Relaxed structures: Pm-3m Fe4N(111) on P6/mmm HfB2(0001)

1 cell of Fe4N(111) on 3 of HfB2(0001), with [1-10] along [1-100]; the film is strained by +1.2% and +1.2% in the plane and −1.4% along its normal. The learned potential PET-MAD placed the film on the substrate, for up to three pairs of terminations. DFT then relaxed up to 6 Å on each side of the interface, with the rest of the substrate held and the rest of the film rigid, and the same atoms of each slab alone.

The interface (24 B, 24 Fe, 12 Hf and 6 N atoms), relaxed in r2SCAN+rVV10:
66
Lattice="0 5.4261 0 -4.6992 -2.7131 0 0 0 40.32" pbc="T T F"
Hf -3.135 0.001 7.3
Hf -0.002 0.001 7.3
Hf -1.568 2.714 7.3
B -3.135 -1.81 9.015
B -1.569 -0.906 9.014
B -1.569 0.903 9.015
B -3.135 1.807 9.014
B -0.002 1.807 9.014
B -0.003 3.616 9.015
Hf -3.134 0 10.721
Hf -0.002 0 10.721
Hf -1.568 2.713 10.721
B -3.133 -1.809 12.455
B -1.566 -0.904 12.455
B -1.566 0.904 12.455
B -3.133 1.809 12.455
B 0 1.809 12.455
B 0 3.617 12.455
Hf -3.133 0 14.193
Hf 0 0 14.193
Hf -1.566 2.713 14.193
B -3.135 -1.808 15.921
B -1.567 -0.904 15.92
B -1.564 0.906 15.921
B -3.132 1.81 15.918
B -0.001 1.809 15.92
B -0.001 3.614 15.921
Hf -3.124 0.007 17.637
Hf -4.695 2.696 17.645
Hf -1.581 2.724 17.661
B -0.01 1.807 19.22
B -1.534 0.907 19.318
B -3.182 -1.776 19.402
B -1.551 -0.889 19.443
B -4.691 0.858 19.394
B -3.119 1.796 19.434
Fe -4.443 -0.88 21.236
Fe -2.333 0.397 21.19
Fe -2.213 3.179 21.156
Fe -4.607 1.859 21.265
N -1.462 1.796 22.276
Fe -0.711 0.462 23.35
Fe -3.049 1.805 23.325
Fe -3.03 -0.913 23.394
Fe -0.727 3.161 23.351
N -4.626 1.806 24.402
Fe -3.862 0.451 25.48
Fe -1.508 1.806 25.474
Fe -3.852 3.156 25.474
Fe -1.495 4.522 25.479
N -3.071 -0.909 26.517
Fe -4.637 -0.909 27.596
Fe -2.287 0.448 27.596
Fe -4.637 1.804 27.596
Fe -2.287 3.161 27.596
N -1.504 1.804 28.674
Fe -3.071 -0.909 29.753
Fe -0.721 0.448 29.753
Fe -3.071 1.804 29.753
Fe -0.721 3.161 29.753
N -4.637 1.804 30.832
Fe -3.854 0.448 31.911
Fe -1.504 1.804 31.911
Fe -3.854 3.161 31.911
Fe -1.504 4.517 31.911
N -3.071 -0.909 32.99

The strained slab of Pm-3m Fe4N(111) alone (24 Fe and 6 N atoms), relaxed in r2SCAN+rVV10:
30
Lattice="0 5.4261 0 -4.6992 -2.7131 0 0 0 25.6" pbc="T T F"
Fe -2.187 3.298 6.919
Fe -4.428 -0.993 7.094
Fe -2.16 0.234 7.056
Fe -4.555 1.741 7.115
N -1.478 1.812 7.892
Fe -3.056 1.851 9.044
Fe -3.041 -0.888 9.131
Fe -0.727 0.509 9.125
Fe -0.725 3.173 9.077
N -4.64 1.842 10.142
Fe -3.89 -2.224 11.222
Fe -1.522 -0.857 11.204
Fe -3.889 0.501 11.217
Fe -1.537 1.857 11.208
N -3.097 -0.859 12.261
Fe -4.663 -0.859 13.339
Fe -2.313 0.498 13.339
Fe -4.663 1.854 13.339
Fe -2.313 3.211 13.339
N -1.53 1.854 14.418
Fe -3.097 -0.859 15.497
Fe -0.747 0.498 15.497
Fe -3.097 1.854 15.497
Fe -0.747 3.211 15.497
N -4.663 1.854 16.576
Fe -3.88 -2.215 17.655
Fe -1.53 -0.859 17.655
Fe -3.88 0.498 17.655
Fe -1.53 1.854 17.655
N -3.097 -0.859 18.734

The interface (24 B, 24 Fe, 12 Hf and 6 N atoms), relaxed in r2SCAN+rVV10:
66
Lattice="0 5.4261 0 -4.6992 -2.7131 0 0 0 38.4" pbc="T T F"
B -4.696 -0.907 6.595
B -4.698 0.901 6.594
B -1.565 0.901 6.594
B -3.129 1.806 6.595
B -3.131 3.614 6.594
B -1.563 4.519 6.595
Hf -3.133 -0.002 8.198
Hf -1.567 2.711 8.198
Hf -0.001 5.424 8.198
B -4.699 0.902 9.946
B -1.566 0.903 9.946
B -3.133 1.806 9.946
B 0 1.807 9.946
B -3.132 3.616 9.946
B -1.566 4.52 9.946
Hf -3.133 0 11.667
Hf 0 0 11.667
Hf -1.566 2.713 11.667
B -3.133 -1.809 13.405
B -1.566 -0.904 13.405
B -1.566 0.904 13.405
B -3.133 1.809 13.405
B 0 1.809 13.405
B 0 3.617 13.405
Hf -4.697 -2.71 15.138
Hf -3.135 0 15.138
Hf -1.566 2.71 15.137
B -1.566 4.521 16.834
B -3.125 -1.801 16.892
B -1.564 0.894 16.891
B -3.133 1.809 16.874
B 0 1.81 16.896
B -0.01 3.62 16.894
Hf -3.101 0.02 18.593
Hf -1.598 2.73 18.598
Hf 0 5.389 18.594
N -1.567 -0.902 19.881
Fe -3.108 -1.14 21.015
Fe -1.002 0.545 21.012
Fe -3.134 1.809 21.039
Fe -0.61 3.317 21.027
N -0.004 1.811 22.022
Fe -3.957 -2.272 23.146
Fe -3.886 0.426 23.147
Fe -1.569 -0.901 23.194
Fe -1.56 1.851 23.152
N -3.138 1.811 24.212
Fe -2.361 0.461 25.299
Fe -4.697 1.812 25.297
Fe -0.005 1.811 25.295
Fe -2.358 3.161 25.298
N -1.573 -0.903 26.347
Fe -3.139 -0.903 27.425
Fe -0.789 0.454 27.425
Fe -3.139 1.81 27.425
Fe -0.789 3.167 27.425
N -0.006 1.81 28.504
Fe -3.922 -2.259 29.583
Fe -1.573 -0.903 29.583
Fe -3.922 0.454 29.583
Fe -1.573 1.81 29.583
N -3.139 1.81 30.662
Fe -2.356 0.454 31.741
Fe -0.006 1.81 31.741
Fe -2.356 3.167 31.741
Fe -0.006 4.523 31.741

The strained slab of Pm-3m Fe4N(111) alone (24 Fe and 6 N atoms), relaxed in r2SCAN+rVV10:
30
Lattice="0 5.4261 0 -4.6992 -2.7131 0 0 0 25.6" pbc="T T F"
N -1.559 -0.898 6.966
Fe -3.086 -0.893 7.946
Fe -0.791 3.207 7.946
Fe -0.799 0.417 7.957
Fe -3.129 1.807 8.273
N -4.693 -0.9 9.005
Fe -1.558 -0.897 10.134
Fe -3.918 -2.233 10.173
Fe -3.918 0.444 10.158
Fe -1.537 1.818 10.171
N -3.128 1.811 11.227
Fe -4.695 -0.903 12.31
Fe -2.348 0.452 12.288
Fe -4.693 1.807 12.289
Fe -2.347 3.162 12.292
N -1.564 4.52 13.339
Fe -3.13 -0.906 14.418
Fe -0.781 0.45 14.418
Fe -3.13 1.807 14.418
Fe -0.781 3.163 14.418
N -4.697 -0.906 15.497
Fe -3.913 0.45 16.576
Fe -1.564 1.807 16.576
Fe -3.913 3.163 16.576
Fe -1.564 4.52 16.576
N -3.13 1.807 17.655
Fe -4.697 -0.906 18.734
Fe -2.347 0.45 18.734
Fe -4.697 1.807 18.734
Fe -2.347 3.163 18.734

The interface (24 B, 24 Fe, 12 Hf and 6 N atoms), relaxed in r2SCAN+rVV10:
66
Lattice="0 5.4261 0 -4.6992 -2.7131 0 0 0 40.32" pbc="T T F"
B -4.696 -0.907 7.035
B -4.698 0.901 7.034
B -1.565 0.901 7.034
B -3.129 1.806 7.035
B -3.131 3.614 7.034
B -1.563 4.519 7.035
Hf -3.133 -0.002 8.638
Hf -1.567 2.711 8.638
Hf -0.001 5.424 8.638
B -4.699 0.902 10.386
B -1.566 0.903 10.386
B -3.133 1.806 10.386
B 0 1.807 10.386
B -3.132 3.616 10.386
B -1.566 4.52 10.386
Hf -3.133 0 12.107
Hf 0 0 12.107
Hf -1.566 2.713 12.107
B -3.133 -1.809 13.845
B -1.566 -0.904 13.845
B -1.566 0.904 13.845
B -3.133 1.809 13.845
B 0 1.809 13.845
B 0 3.617 13.845
Hf -3.133 -0.002 15.576
Hf 0 0.001 15.578
Hf -1.565 2.713 15.576
B -3.133 -1.805 17.318
B -1.566 -0.903 17.322
B -1.562 0.903 17.319
B -3.133 1.809 17.309
B 0 1.809 17.329
B -0.002 3.615 17.319
Hf -3.125 0.027 19.017
Hf -4.678 2.692 19.02
Hf -1.594 2.708 19.018
Fe -3.099 1.795 21.256
Fe -2.971 -1.185 21.397
Fe -1.046 0.459 21.408
Fe -0.571 3.385 21.393
N -4.665 -0.924 22.302
Fe -3.816 0.387 23.43
Fe -1.523 1.878 23.434
Fe -3.957 3.118 23.435
Fe -1.532 4.503 23.544
N -3.101 1.79 24.488
Fe -4.667 -0.921 25.562
Fe -2.309 0.451 25.578
Fe -4.66 1.774 25.574
Fe -2.341 3.145 25.578
N -1.538 4.5 26.619
Fe -3.104 -0.926 27.698
Fe -0.754 0.43 27.698
Fe -3.104 1.787 27.698
Fe -0.754 3.143 27.698
N -4.67 -0.926 28.777
Fe -3.887 0.43 29.855
Fe -1.538 1.787 29.855
Fe -3.887 3.143 29.855
Fe -1.538 4.5 29.855
N -3.104 1.787 30.934
Fe -4.67 -0.926 32.013
Fe -2.321 0.43 32.013
Fe -4.67 1.787 32.013
Fe -2.321 3.143 32.013
N -1.538 4.5 33.092
